Relaxed structures from a DFT study of the gas-phase oxidative addition CuCp + H2 → CuH2Cp

They can include metastable forms and fragments. Learned potentials proposed many of the starting structures.

A free molecule (5 C, 1 Cu and 5 H atoms, singlet), relaxed in ωB97X-D3(BJ):
11
pbc="F F F"
Cu -0.938 1.217 0.673
C 0.608 -0.296 1.021
H 1.105 -0.499 1.971
C 1.062 0.61 0.013
H 1.966 1.219 0.058
C 0.161 0.527 -1.094
H 0.257 1.062 -2.04
C -0.851 -0.43 -0.77
H -1.661 -0.753 -1.425
C -0.574 -0.939 0.538
H -1.136 -1.718 1.054

A free molecule (5 C, 1 Cu and 7 H atoms, triplet), relaxed in ωB97X-D3(BJ):
13
pbc="F F F"
Cu 1.253 0.5 0.533
C -1.096 0.47 0.598
H -1.575 1.029 1.401
C -0.921 0.88 -0.716
H -1.242 1.831 -1.143
C -0.214 -0.177 -1.442
H 0.074 -0.135 -2.493
C 0.036 -1.22 -0.564
H 0.557 -2.15 -0.784
C -0.473 -0.828 0.734
H -0.467 -1.443 1.635
H 2.63 -0.237 0.505
H 1.438 1.48 1.737
